Relaxed surfaces of TmRhO3 (Pnma)

Miller indices refer to the conventional cell with roughly a = 5.7 Å, b = 7.5 Å, c = 5.2 Å. A slab's termination, or an adsorbate's site, needn't be the most stable one. Unless it was free, the lattice is the bulk crystal's, which may come from another functional.

A (100) slab (24 O, 8 Rh and 8 Tm atoms), relaxed in r2SCAN+rVV10:
40
Lattice="5.1373 0 0 0 7.459 0 0 0 25.9928" pbc="T T F"
O 0.714 3.898 7.753
O 0.714 7.29 7.753
Tm 5.074 1.865 8.344
O 3.052 5.594 8.324
Rh 2.4 3.786 8.757
Rh 2.4 7.403 8.757
Tm 5.103 5.594 8.912
O 1.821 1.865 9.162
O 4.209 0.479 9.824
O 4.209 3.251 9.824
O 1.823 4.087 10.612
O 1.823 7.101 10.612
Tm 2.831 1.865 11.122
O 4.528 5.594 11.109
Rh 0.083 3.734 11.533
Rh 0.083 7.455 11.533
O 0.786 1.865 11.908
Tm 2.536 5.594 12.069
O 3.586 0.481 12.692
O 3.586 3.249 12.692
O 1.017 4.21 13.301
O 1.017 6.978 13.301
Tm 5.105 1.865 13.924
O 3.355 5.594 14.085
Rh 2.652 0.005 14.46
Rh 2.652 3.725 14.46
O 1.96 1.865 14.884
Tm 0.262 5.594 14.871
O 4.392 0.358 15.381
O 4.392 3.372 15.381
O 1.641 4.208 16.169
O 1.641 6.98 16.169
O 4.39 5.594 16.831
Tm 2.534 1.865 17.081
Rh 4.969 0.057 17.236
Rh 4.969 3.673 17.236
Tm 2.506 5.594 17.649
O 0.484 1.865 17.669
O 3.283 0.169 18.24
O 3.283 3.561 18.24

A (121) slab (48 O, 16 Rh and 16 Tm atoms), relaxed in r2SCAN+rVV10:
80
Lattice="7.6747 0 0 -0.7971 10.6725 0 0 0 25.5157" pbc="T T F"
O 6.691 8.993 7.642
O 3.867 1.823 7.835
O -0.035 3.262 7.845
O 3.987 6.997 7.893
O 2.016 5.042 8.054
Tm 2.031 2.775 8.471
Tm 5.737 2.76 8.648
Rh 0.18 5.065 8.732
Rh -0.412 10.446 8.734
Rh 4.245 0.081 8.79
Rh 3.801 5.281 8.846
O 6.195 0.651 8.867
Tm 5.779 7.658 8.924
O 1.551 9.886 8.857
Tm 2.246 7.842 8.972
O 5.83 5.053 9.313
O 0.266 7.001 9.452
O 4.191 8.99 9.744
O 1.125 1.434 9.879
O 3.365 3.586 9.985
O 3.066 6.291 10.367
O 0.62 4.307 10.497
O -0.658 9.537 10.487
O 3.989 0.665 10.635
O 6.132 2.599 10.762
Tm 6.104 0.158 11.116
Tm 1.222 10.644 11.244
O 5.774 7.094 11.329
Rh 0.018 7.802 11.334
Rh 0.396 2.51 11.432
Rh 3.882 7.813 11.408
O 1.947 8.524 11.36
Rh 4.203 2.495 11.454
Tm 6.375 4.997 11.507
Tm 2.363 4.81 11.811
O 2.294 2.434 12.175
O 4.467 4.314 12.316
O 0.707 6.191 12.396
O 0.059 0.787 12.469
O 4.605 9.319 12.528
O 4.974 1.45 13.046
O 7.306 3.59 12.988
O 3.529 6.718 13.12
O -0.231 8.595 13.2
O 1.942 10.476 13.34
Tm 1.873 8.1 13.705
Tm 5.536 7.912 14.008
Rh 0.354 5.097 14.108
Rh 0.033 10.415 14.061
Rh 3.839 10.399 14.084
O 2.289 4.386 14.156
Rh 4.218 5.108 14.181
O 6.136 5.816 14.187
Tm 3.014 2.266 14.272
Tm 6.604 2.079 14.399
O 5.779 10.311 14.754
O 1.044 1.572 14.881
O 4.894 3.373 15.029
O 3.616 8.602 15.018
O 1.17 6.618 15.149
O 0.871 9.323 15.531
O 3.908 0.804 15.637
O 0.045 3.92 15.772
O 3.97 5.908 16.063
O 6.081 7.857 16.203
Tm 1.99 5.068 16.544
O 6.512 1.586 16.649
Tm 6.132 5.251 16.592
Rh 0.788 2.156 16.726
O 2.684 3.024 16.658
Rh 0.435 7.628 16.67
Rh 4.648 2.463 16.781
Rh 4.055 7.845 16.783
Tm 6.174 10.15 16.868
Tm 2.205 10.134 17.045
O 2.219 7.868 17.461
O 0.249 5.912 17.623
O 1.166 0.414 17.68
O 4.271 9.647 17.671
O 5.22 3.916 17.873

A (201) slab (60 O, 20 Rh and 20 Tm atoms), relaxed in r2SCAN+rVV10:
100
Lattice="7.459 0 0 0 11.7506 0 0 0 27.9044" pbc="T T F"
O 4.774 2.047 6.982
Rh 3.752 0.862 7.916
Tm 1.787 6.27 8.31
O 1.87 8.485 8.338
O 0.349 4.386 8.428
O 3.156 4.464 8.531
Tm 5.811 3.217 8.564
O 0.251 10.902 8.928
O 7.097 6.913 9.016
Rh 0.072 8.939 9.04
Rh 3.678 8.982 8.999
O 3.5 11.009 8.96
O 4 7.008 9.06
O 7.15 1.844 9.494
Tm 1.788 3.087 9.539
O 4.4 1.772 9.566
O 5.597 9.433 9.599
Tm 5.821 11.6 9.83
O 5.539 4.598 10.163
Rh 7.431 5.324 10.237
Rh 3.675 5.379 10.258
O 1.814 6.125 10.391
Tm 1.78 10.921 10.425
O 1.953 1.281 10.813
Tm 5.641 7.612 10.806
O 3.123 9.038 10.896
O 0.358 8.71 10.973
O 0.51 3.712 11.379
O 3.257 3.709 11.379
Rh 0.062 1.749 11.494
Rh 3.814 1.723 11.486
O 7.094 11.488 11.578
O 4.436 11.543 11.668
O 6.899 6.23 11.986
O 4.156 6.414 11.972
Tm 1.925 7.538 12.035
O 5.668 2.236 12.139
Tm 5.548 4.381 12.38
O 5.615 9.015 12.562
Rh 3.78 9.884 12.625
Rh 0.021 9.813 12.651
O 1.897 10.653 12.666
Tm 1.876 3.583 13.127
O 1.865 5.745 13.314
Tm 5.702 0.48 13.49
O 0.521 1.625 13.508
O 3.302 1.693 13.48
O 0.472 8.17 13.79
O 3.254 8.251 13.815
Rh 7.452 6.181 13.941
Rh 3.723 6.254 13.963
O 6.984 4.184 14.089
O 4.201 4.265 14.114
Tm 1.972 0.204 14.414
O 7.032 10.742 14.424
O 4.251 10.81 14.396
O 5.595 6.69 14.59
Tm 5.605 8.851 14.777
O 5.627 1.782 15.239
Rh 0.051 2.551 15.279
Rh 3.75 2.622 15.253
O 1.886 3.42 15.342
Tm 1.818 8.054 15.524
O 1.938 10.199 15.765
Tm 5.654 4.897 15.87
O 0.426 6.021 15.932
O 3.169 6.205 15.918
O 0.706 0.892 16.236
O 3.364 0.947 16.326
Rh 0.084 10.711 16.418
Rh 3.792 10.686 16.41
O 4.239 8.723 16.526
O 6.987 8.726 16.526
O 4.087 3.725 16.931
O 6.853 3.396 17.008
Tm 1.912 4.823 17.098
O 5.682 11.154 17.091
Tm 5.51 1.514 17.48
O 5.543 6.31 17.513
Rh 7.405 7.056 17.647
Rh 3.702 7.111 17.667
O 1.81 7.837 17.741
Tm 2.091 0.835 18.074
O 1.867 3.002 18.305
O 0.671 10.663 18.338
Tm 5.518 9.348 18.365
O 3.421 10.591 18.411
O 0.27 5.427 18.844
O 7.229 1.426 18.944
Rh 3.801 3.496 18.865
Rh 7.407 3.453 18.906
O 3.367 5.522 18.888
O 3.98 1.533 18.976
Tm 2.081 9.218 19.34
O 6.886 7.971 19.373
O 4.079 8.049 19.476
O 5.599 3.95 19.567
Tm 5.516 6.165 19.594
Rh 0.022 11.573 19.989
O 1.045 10.388 20.922

A (010) slab (24 O, 8 Rh and 8 Tm atoms), relaxed in r2SCAN+rVV10 with the first 14 atoms held:
40
Lattice="5.1373 0 0 0 5.7017 0 0 0 28.8307" pbc="T T F"
Rh 0 0 11.857
Rh 2.569 2.851 11.857
O 0.887 1.781 12.334
O 1.682 4.632 12.334
Tm 2.401 0.499 13.722
O 3.298 2.526 13.722
Tm 0.168 3.35 13.722
O 4.408 5.377 13.722
O 0.887 1.781 15.109
O 1.682 4.632 15.109
Rh 0 0 15.586
Rh 2.569 2.851 15.586
O 3.456 1.07 16.064
O 4.25 3.921 16.064
O 0.856 1.779 7.804
O 1.713 4.63 7.804
Rh 2.439 2.833 8.191
Rh 0.129 5.684 8.191
O 3.551 1.145 8.668
O 4.155 3.996 8.668
Tm 4.93 2.403 9.9
Tm 2.775 5.254 9.9
O 0.725 0.333 10.029
O 1.844 3.184 10.029
O 3.431 1.048 11.438
O 4.275 3.899 11.438
Tm 4.972 2.327 17.363
Tm 2.734 5.178 17.363
O 0.745 0.321 17.487
O 1.823 3.172 17.487
O 3.442 1.021 18.856
O 4.264 3.872 18.856
Rh 2.531 2.841 19.366
Rh 0.038 5.691 19.366
O 0.907 1.726 19.958
O 1.662 4.577 19.958
Tm 2.704 0.531 20.865
Tm 5.002 3.382 20.865
O 3.103 2.584 21.368
O 4.603 5.434 21.368

A (001) slab (24 O, 8 Rh and 8 Tm atoms), relaxed in r2SCAN+rVV10:
40
Lattice="5.7017 0 0 0 7.459 0 0 0 24.7802" pbc="T T F"
O 4.837 0.204 7.767
O 4.837 3.525 7.767
O 3.207 5.594 7.836
Tm 0.293 1.865 8.463
Rh 3.01 3.773 8.556
Tm 5.277 5.594 8.563
Rh 3.01 7.415 8.556
O 2.495 1.865 9.118
O 1.134 4.228 9.457
O 1.134 6.96 9.457
O 3.846 4.152 10.3
O 3.846 7.036 10.3
O 5.307 1.865 10.426
Tm 2.275 5.594 10.913
Rh 5.659 3.743 11.1
Rh 5.659 7.445 11.1
Tm 3.228 1.865 11.218
O 0.269 5.594 11.838
O 1.698 0.495 12.035
O 1.698 3.235 12.035
O 4.548 0.495 12.746
O 4.548 3.235 12.746
O 3.12 5.594 12.942
Tm 0.377 1.865 13.562
Rh 2.809 3.743 13.68
Rh 2.809 7.445 13.68
Tm 5.126 5.594 13.867
O 2.456 1.865 14.355
O 0.995 4.152 14.48
O 0.995 7.036 14.48
O 3.985 4.228 15.323
O 3.985 6.96 15.323
O 5.346 1.865 15.662
Rh 0.159 3.773 16.224
Tm 2.426 5.594 16.218
Rh 0.159 7.415 16.224
Tm 3.144 1.865 16.318
O 0.357 5.594 16.944
O 1.986 0.204 17.013
O 1.986 3.525 17.013

A (021) slab (48 O, 16 Rh and 16 Tm atoms), relaxed in r2SCAN+rVV10:
80
Lattice="5.7017 0 0 0 12.6966 0 0 0 28.0242" pbc="T T F"
O 5.308 2.807 7.542
O 4.153 11.965 8.295
O 1.11 12.428 8.287
Tm 5.281 1.043 8.781
Rh 0.099 4.061 8.76
Rh 5.685 10.854 8.837
O 1.763 9.719 8.863
O 2.609 7.026 9.035
Tm 0.606 7.794 8.997
O 4.696 9.148 9.491
O 1.845 4.059 9.601
Tm 2.587 11.718 9.685
O 5.49 5.938 9.794
O 4.468 3.515 10.147
Rh 2.778 2.405 10.248
Rh 2.894 8.673 10.22
Tm 3.344 5.558 10.345
O 0.932 1.577 10.45
O 3.894 0.689 10.683
O 0.461 11.275 10.68
O 1.075 8.188 11.127
O 3.19 10.366 11.327
O 3.929 7.527 11.601
Rh 5.699 0.257 11.686
Tm 0.448 3.533 11.67
Rh 0.01 6.549 11.763
Tm 5.206 9.666 11.828
O 1.794 5.567 11.912
O 2.531 2.802 12.186
O 4.674 4.946 12.475
O 5.323 1.91 12.823
O 1.676 12.51 12.772
O 4.653 11.809 13.059
Tm 2.364 7.818 13.167
Rh 2.83 10.866 13.243
Rh 2.858 4.477 13.259
Tm 3.325 1.118 13.35
O 1.092 9.808 13.364
O 0.308 7.105 13.68
O 3.935 9.227 13.826
O 1.084 4.031 14.198
O 3.158 6.153 14.344
O 3.942 3.45 14.661
Tm 0.474 12.14 14.674
Rh 5.681 2.392 14.781
Rh 0.007 8.782 14.765
Tm 5.215 5.441 14.857
O 1.802 1.449 14.965
O 2.472 11.348 15.201
O 4.527 0.748 15.252
O 1.823 8.313 15.55
O 5.382 10.456 15.839
O 4.645 7.691 16.112
Tm 2.355 3.593 16.196
Rh 2.848 0.304 16.338
Rh 2.861 6.709 16.262
O 1.078 5.731 16.423
Tm 3.298 9.725 16.354
O 0.339 2.892 16.697
O 3.926 5.07 16.897
O 3.312 1.983 17.345
O 1.044 12.569 17.341
O 3.783 11.681 17.574
Tm 0.493 7.701 17.679
Rh 0.043 4.586 17.804
Rh 5.629 10.853 17.776
O 1.617 9.744 17.877
O 2.639 7.321 18.231
Tm 5.438 1.54 18.339
O 4.696 9.199 18.423
O 1.846 4.111 18.533
Tm 3.457 5.464 19.027
O 5.46 6.232 18.99
Rh 2.834 2.404 19.187
O 4.613 3.54 19.162
Tm 2.43 12.216 19.243
Rh 2.95 9.197 19.264
O 3.961 0.83 19.737
O 1.302 1.294 19.729
O 2.457 10.451 20.482

A (111) slab (48 O, 16 Rh and 16 Tm atoms), relaxed in r2SCAN+rVV10 with the first 32 atoms held:
80
Lattice="7.6747 0 0 3.4388 8.3787 0 0 0 28.9811" pbc="T T F"
O 2.718 2.981 12.312
Tm 3 5.597 12.34
Tm 6.612 5.484 12.563
O 4.965 6.954 12.735
O 0.55 1.157 12.83
Rh 4.634 3.163 13.003
Rh 8.472 3.163 13.003
O 8.719 5.169 13.177
O 7.743 7.752 13.272
Tm 2.657 0.843 13.444
Tm 6.269 0.729 13.667
O 6.551 3.346 13.695
O 3.905 4.675 14.142
O 10.392 7.151 14.445
O 4.304 1.843 14.536
Rh 4.634 6.483 14.702
Rh 8.472 6.483 14.702
O 1.526 2.745 14.869
O 6.551 5.816 14.959
O 5.364 8.291 15.263
O 6.954 1.242 15.709
Tm 7.236 3.859 15.738
Tm 3.173 3.745 15.96
O 9.201 5.215 16.133
O 8.224 7.798 16.227
Rh 1.196 1.425 16.401
Rh 5.033 1.425 16.401
O 5.28 3.431 16.575
O 4.304 6.013 16.67
Tm 10.332 7.483 16.842
O 3.112 1.607 17.093
Tm 6.269 7.369 17.064
O 6.24 1.912 7.42
Rh 4.393 1.718 7.941
Rh 8.038 1.824 8.01
O 8.27 6.409 8.23
O 2.375 1.14 8.322
O 8.855 3.535 8.394
O 6.205 4.575 8.918
Tm 6.525 7.507 8.981
Tm 9.944 7.217 9.333
O 4.95 0.403 9.395
O 4.058 2.965 9.466
Rh 4.375 4.907 9.582
Rh 8.067 4.922 9.576
O 4.488 6.94 9.611
O 7.615 0.93 9.762
Tm 6.137 2.57 10.053
Tm 2.1 2.531 10.191
O 2.372 5.153 10.248
O 7.302 6.445 10.75
O 2.713 0.537 11.057
O 7.815 3.493 11.09
Rh 4.249 8.225 11.258
Rh 8.056 8.249 11.334
O 4.951 4.514 11.503
O 9.982 7.566 11.573
O 5.37 1.661 11.877
O 8.071 2.874 17.575
O 0.968 0 17.841
O 6.926 5.384 17.811
Rh 4.991 4.732 18.142
Rh 8.827 4.673 18.083
O 5.875 0.982 18.202
O 3.086 4.067 18.55
O 9.553 6.502 18.589
O 6.917 7.872 19.136
Tm 3.739 2.015 19.23
Tm 7.294 2.151 19.588
O 5.638 3.633 19.654
Rh 4.904 8.142 19.731
O 4.704 6.061 19.753
Rh 8.895 8.098 19.77
O 1.762 1.677 20
O 8.472 4.189 20.031
Tm 6.895 5.691 20.034
Tm 2.6 5.601 20.311
O 10.768 8.312 20.455
O 5.149 1.328 20.721
O 8.555 6.659 21.096

A (102) slab (60 O, 20 Rh and 20 Tm atoms), relaxed in r2SCAN+rVV10:
100
Lattice="7.459 0 0 0 12.5071 0 0 0 27.1132" pbc="T T F"
O 3.155 4.201 7.959
Rh 3.617 2.479 8.082
Tm 5.603 9.1 8.055
O 5.437 1.941 8.264
O 5.613 5.316 8.34
O 7.093 10.65 8.401
O 4.229 10.728 8.483
Rh 3.667 5.789 8.837
Tm 5.76 12.386 8.773
O 0.31 3.826 8.927
Rh 0.009 5.771 8.98
O 4.253 7.76 9.037
O 6.938 7.775 9.025
O 3.149 0.901 9.228
O 1.882 9.447 9.233
O 0.362 0.738 9.322
Tm 1.834 11.574 9.305
O 1.86 6.346 9.355
Tm 5.755 3.566 9.704
Rh 3.699 9.438 10.049
Tm 1.562 2.583 10.055
Rh 0.056 9.429 10.057
O 4.376 5.291 10.669
Tm 5.572 7.201 10.836
O 5.608 9.44 10.837
O 5.576 12.467 10.825
O 7.139 5.631 10.926
O 3.156 11.126 11.101
Rh 3.683 0.594 11.212
O 4.297 2.534 11.232
O 0.467 11.061 11.237
Rh 0.018 0.518 11.314
O 7.026 2.534 11.285
O 1.895 4.204 11.508
Tm 1.813 6.465 11.496
O 3.295 8.107 11.549
O 0.548 8.251 11.639
O 1.855 1.176 11.78
Rh 3.761 4.199 12.256
Rh 0.028 4.221 12.364
Tm 5.651 10.946 12.414
Tm 1.922 9.955 12.496
O 5.605 7.304 13.004
Tm 5.596 2.003 13.149
O 5.609 4.22 13.121
O 4.205 0.267 13.175
O 7.002 0.279 13.297
O 3.232 5.893 13.326
O 0.429 5.877 13.517
Rh 3.734 7.857 13.532
Rh 0.005 7.892 13.581
O 4.158 9.872 13.596
O 3.272 2.963 13.816
O 6.962 9.856 13.787
O 0.475 2.975 13.938
Tm 1.866 1.239 13.964
O 1.879 11.529 13.992
O 1.875 8.445 14.109
Tm 5.651 5.794 14.617
Tm 1.921 4.803 14.7
Rh 3.758 11.528 14.75
Rh 0.031 11.551 14.857
O 5.584 2.066 15.333
O 4.277 7.498 15.474
O 7.025 7.642 15.564
Tm 5.543 9.284 15.617
O 5.625 11.546 15.605
O 3.297 0.708 15.828
Rh 3.748 2.724 15.799
O 0.567 0.708 15.881
Rh 7.412 2.648 15.901
O 4.197 4.688 15.876
O 6.886 4.623 16.012
O 3.409 10.119 16.187
O 1.847 3.282 16.289
O 1.878 6.31 16.276
Tm 1.842 8.548 16.277
O 0.646 10.458 16.444
Tm 5.292 0.659 17.058
Rh 3.785 6.32 17.056
Rh 7.429 6.311 17.064
Tm 2.025 12.183 17.409
O 4.091 2.504 17.791
Tm 5.564 4.175 17.808
O 5.59 9.404 17.758
O 6.878 2.341 17.886
O 5.612 6.302 17.88
O 0.523 7.989 18.076
O 3.208 7.974 18.088
Rh 3.739 9.978 18.134
O 4.04 11.923 18.186
Tm 2.031 3.363 18.34
Rh 7.397 9.96 18.276
O 0.499 5.021 18.63
O 3.363 5.099 18.713
O 1.708 1.301 18.849
O 1.883 10.433 18.773
Rh 7.346 0.763 19.031
Tm 1.873 6.649 19.058
O 6.885 11.549 19.154

A (110) slab (36 O, 12 Rh and 12 Tm atoms), relaxed in r2SCAN+rVV10 with the first 22 atoms held:
60
Lattice="5.1373 0 0 0 9.3886 0 0 0 28.8895" pbc="T T F"
Rh 0 3.463 12.18
Rh 2.569 8.157 12.18
O 3.456 4.492 12.74
Tm 4.969 6.372 12.916
O 4.408 1.784 13.055
O 1.682 0.229 13.305
O 4.25 8.428 13.32
O 1.839 6.872 13.57
Tm 2.401 2.284 13.709
O 0.887 4.165 13.885
Rh 0 0.5 14.445
Rh 2.569 5.194 14.445
O 4.25 6.223 15.005
Tm 2.737 8.104 15.181
O 3.298 3.515 15.319
O 3.456 0.77 15.585
O 0.887 1.96 15.57
O 0.729 8.604 15.835
Tm 0.168 4.015 15.974
O 1.682 5.896 16.149
Rh 2.569 2.231 16.71
Rh 0 6.925 16.71
Rh 4.894 0.04 8.085
O 3.631 1.39 8.145
O 4.6 7.607 8.366
Tm 5.001 3.261 8.548
O 1.889 3.284 8.938
O 4.174 5.045 8.921
O 1.665 6.024 8.969
O 1.186 0.371 9.352
Tm 2.536 7.87 9.357
Rh 2.633 1.698 9.856
Rh 0.002 6.462 9.901
O 4.302 2.708 10.468
Tm 2.651 4.638 10.493
O 3.384 0.008 10.774
O 3.419 6.703 11.053
O 0.855 7.846 11.138
O 0.678 5.146 11.285
Tm 0.223 0.538 11.471
O 1.675 2.362 11.59
O 3.441 7.892 17.251
Tm 4.959 0.44 17.486
O 4.391 5.194 17.594
O 1.668 3.773 17.788
O 4.23 2.434 17.995
O 1.865 0.922 18.103
Tm 2.439 5.856 18.154
O 0.816 7.77 18.351
Rh 2.588 8.587 18.997
Rh 0.049 4.001 19.072
O 4.224 0.182 19.617
Tm 2.689 1.875 19.849
O 0.81 5.641 19.927
O 3.281 6.881 20.024
O 3.736 3.869 20.321
Tm 0.134 7.856 20.325
O 1.204 3.227 20.625
O 1.718 9.349 20.627
Rh 2.313 4.946 20.78

A (301) slab (72 O, 24 Rh and 24 Tm atoms), relaxed in r2SCAN+rVV10 with the first 53 atoms held:
120
Lattice="7.459 0 0 0 16.4328 0 0 0 26.6034" pbc="T T F"
O 1.865 11.905 11.215
Tm 1.865 9.736 11.291
Tm 1.865 1.835 11.407
O 0.477 14.425 11.352
O 3.252 14.425 11.352
O 4.207 0.647 11.577
O 6.982 0.647 11.577
O 1.865 5.057 11.721
O 5.594 3.463 11.823
Rh 0 4.26 11.772
Rh 3.73 4.26 11.772
Rh 0 12.476 11.772
Rh 3.73 12.476 11.772
O 0.477 7.872 11.968
O 3.252 7.872 11.968
Tm 5.594 6.684 12.137
O 4.207 10.528 12.193
O 6.982 10.528 12.193
O 5.594 13.048 12.33
Tm 5.594 15.216 12.254
O 1.865 0.29 12.997
O 0.477 2.81 13.135
O 3.252 2.81 13.135
Tm 1.865 14.554 13.073
Tm 1.865 6.653 13.19
O 4.207 5.466 13.359
O 6.982 5.466 13.359
O 1.865 9.875 13.504
Rh 0 0.862 13.555
Rh 3.73 0.862 13.555
O 5.594 8.281 13.606
Rh 0 9.078 13.555
Rh 3.73 9.078 13.555
O 0.477 12.69 13.75
O 3.252 12.69 13.75
Tm 5.594 11.502 13.92
Tm 5.594 3.601 14.036
O 4.207 15.346 13.975
O 6.982 15.346 13.975
O 5.594 1.433 14.112
O 1.865 5.108 14.78
Tm 1.865 2.94 14.856
O 0.477 7.628 14.917
O 3.252 7.628 14.917
Tm 1.865 11.472 14.972
O 4.207 10.284 15.142
O 6.982 10.284 15.142
Rh 0 5.68 15.337
Rh 3.73 5.68 15.337
Rh 0 13.896 15.337
Rh 3.73 13.896 15.337
O 1.865 14.693 15.286
O 5.594 13.099 15.388
O 1.865 2.331 7.716
Tm 1.865 0.092 7.939
O 0.174 4.864 8.014
O 3.555 4.864 8.014
Rh 0.079 2.869 8.318
Rh 3.651 2.869 8.318
O 0.446 14.676 8.384
O 3.284 14.676 8.384
O 4.006 0.854 8.546
O 7.183 0.854 8.546
O 5.594 3.308 8.818
Tm 5.594 5.364 8.805
Tm 5.594 13.574 8.81
Tm 1.865 5.093 9.354
O 1.865 7.26 9.475
Tm 1.865 13.475 9.649
O 0.221 9.64 9.722
O 3.508 9.64 9.722
O 4.194 12.321 9.783
O 6.995 12.321 9.783
O 1.865 0.205 10.014
Rh 0.026 15.877 9.985
Rh 3.703 15.877 9.985
Rh 0.051 7.773 10.05
Rh 3.679 7.773 10.05
O 5.594 15.18 10.058
O 0.428 2.99 10.245
O 3.302 2.99 10.245
Tm 5.594 1.773 10.313
Tm 5.594 10.459 10.39
O 4.239 5.759 10.517
O 6.95 5.759 10.517
O 5.594 8.264 10.581
O 0.455 1.079 15.588
O 3.275 1.079 15.588
O 4.122 3.716 15.679
O 7.067 3.716 15.679
Tm 5.594 8.385 15.846
Tm 5.594 16.404 15.813
O 5.594 6.184 15.961
Tm 1.865 7.874 16.648
O 1.865 10.02 16.605
Tm 1.865 16.217 16.616
O 0.33 12.513 16.775
O 3.399 12.513 16.775
O 4.127 15.117 16.948
O 7.062 15.117 16.948
O 1.865 3.143 17.037
Rh 3.792 10.582 17.104
Rh 7.397 10.582 17.104
Rh 3.794 2.446 17.178
Rh 7.395 2.446 17.178
O 5.594 1.653 17.26
O 0.533 5.973 17.255
O 3.197 5.973 17.255
O 4.013 8.569 17.359
O 7.175 8.569 17.359
Tm 5.594 13.35 17.425
Tm 5.594 4.739 17.742
O 5.594 11.172 17.725
Tm 1.865 4.659 18.445
O 3.903 3.748 18.682
O 7.285 3.748 18.682
Rh 3.745 7.183 18.774
Rh 7.444 7.183 18.774
O 5.594 6.562 18.898
O 1.865 7.332 19.267

A (210) slab (48 O, 16 Rh and 16 Tm atoms), relaxed in r2SCAN+rVV10:
80
Lattice="5.1373 0 0 0 15.9705 0 0 0 25.9519" pbc="T T F"
O 4.719 13.934 7.877
O 3.079 6.246 7.964
Rh 4.914 15.85 8.017
O 0.642 4.85 8.051
O 1.845 12.114 8.06
O 3.69 1.227 8.39
Tm 5.032 6.897 8.573
O 4.285 9.009 8.594
Tm 2.69 13.917 8.838
Rh 2.39 4.846 8.974
Tm 4.987 3.086 9.065
Rh 0.188 12.45 9.087
Tm 2.663 10.306 9.222
O 1.296 15.746 9.211
O 1.578 8.334 9.516
O 1.821 2.914 9.791
Rh 2.667 1.067 10.103
O 0.771 10.872 10.148
O 4.055 4.519 10.241
O 3.522 12.367 10.201
Rh 5.103 9.078 10.432
O 4.383 7.172 10.637
O 3.358 15.098 10.601
O 1.712 5.504 10.698
O 0.796 13.439 10.685
O 4.347 1.859 10.928
O 3.357 9.853 11.259
Tm 0.256 15.532 11.257
Tm 2.347 7.528 11.421
Rh 5.079 5.549 11.645
Rh 2.563 13.483 11.696
Tm 2.65 3.614 11.778
O 1.708 1.226 11.956
Tm 4.961 11.545 11.999
O 0.838 9.297 12.304
O 0.657 3.904 12.591
Rh 5.112 2.015 12.833
O 1.839 11.93 12.785
O 3.466 5.391 12.894
O 4.127 13.354 12.98
O 1.558 14.673 12.972
O 0.898 6.666 13.058
Rh 2.543 10.042 13.119
O 4.408 0.126 13.167
O 3.225 8.152 13.361
O 3.406 2.76 13.648
Tm 2.392 0.511 13.953
O 4.277 10.831 13.996
Tm 0.081 8.442 14.174
Rh 2.511 6.507 14.307
Rh 5.132 14.544 14.256
Tm 4.916 4.528 14.531
O 0.789 2.203 14.693
Tm 2.824 12.495 14.694
O 1.778 10.197 15.024
O 1.815 4.884 15.315
O 4.28 6.553 15.254
O 3.365 14.588 15.266
O 0.79 12.929 15.351
Rh 2.535 2.978 15.52
O 1.487 7.538 15.711
O 3.34 1.185 15.804
Rh 0.099 10.99 15.849
O 0.953 15.66 15.751
O 4.39 9.142 16.161
O 4.146 3.722 16.436
Tm 0.094 1.751 16.73
O 3.865 12.281 16.741
Tm 2.419 8.97 16.886
Rh 2.756 15.577 16.865
Rh 4.959 7.21 16.978
Tm 0.122 14.11 17.113
O 1.716 3.048 17.358
Tm 2.463 5.159 17.379
O 1.122 10.829 17.562
O 3.211 7.206 17.901
Rh 2.345 12.177 17.935
O 4.414 15.913 17.892
O 0.51 5.811 17.988
O 2.151 14.093 18.075

A (011) slab (36 O, 12 Rh and 12 Tm atoms), relaxed in r2SCAN+rVV10:
60
Lattice="5.7017 0 0 0 9.057 0 0 0 28.9066" pbc="T T F"
O 3.398 8.779 7.77
Rh 2.708 1.312 8.406
O 3.011 3.353 8.65
O 0.902 1.647 8.984
O 1.654 5.921 9.214
Tm 5.085 3.316 9.339
Tm 3.242 7.315 9.306
O 4.529 5.48 9.616
O 4.079 1.347 9.849
Rh 0.006 0.306 10.185
Rh 2.781 4.625 10.243
O 1.766 8.329 10.61
O 1.002 3.763 10.746
Tm 0.432 6.278 11.005
O 4.577 7.87 11.108
Tm 2.382 1.835 11.206
O 3.912 3.373 11.463
O 2.487 5.845 11.848
O 0.334 1.238 11.919
Rh 2.85 7.78 12.265
Rh 0.003 3.188 12.392
O 3.21 0.658 12.807
O 5.408 5.158 12.782
O 1.082 7.689 13.311
O 1.804 3.092 13.362
Tm 3.351 4.681 13.467
Tm 5.203 0.149 13.623
O 3.946 7.22 13.922
O 4.659 2.623 14.058
Rh 0.02 6.31 14.408
Rh 2.871 1.763 14.499
O 1.808 5.45 14.849
O 1.095 0.852 14.985
Tm 2.353 7.923 15.284
Tm 0.5 3.392 15.439
O 4.655 4.981 15.545
O 3.933 0.383 15.596
O 2.557 2.914 16.125
O 0.359 7.415 16.1
Rh 2.854 4.884 16.514
Rh 0 0.293 16.641
O 3.185 6.834 16.988
O 5.338 2.228 17.059
O 1.061 4.699 17.443
Tm 5.233 6.238 17.7
O 1.726 0.202 17.799
Tm 3.283 1.795 17.901
O 3.852 4.309 18.161
O 4.617 8.801 18.297
Rh 5.632 3.447 18.664
Rh 2.857 7.767 18.722
O 1.228 6.725 19.057
O 1.678 2.592 19.291
Tm 0.391 0.758 19.6
Tm 2.235 4.757 19.567
O 4.504 2.152 19.693
O 3.753 6.425 19.923
O 0.16 4.719 20.257
Rh 5.559 6.76 20.5
O 0.548 8.351 21.136
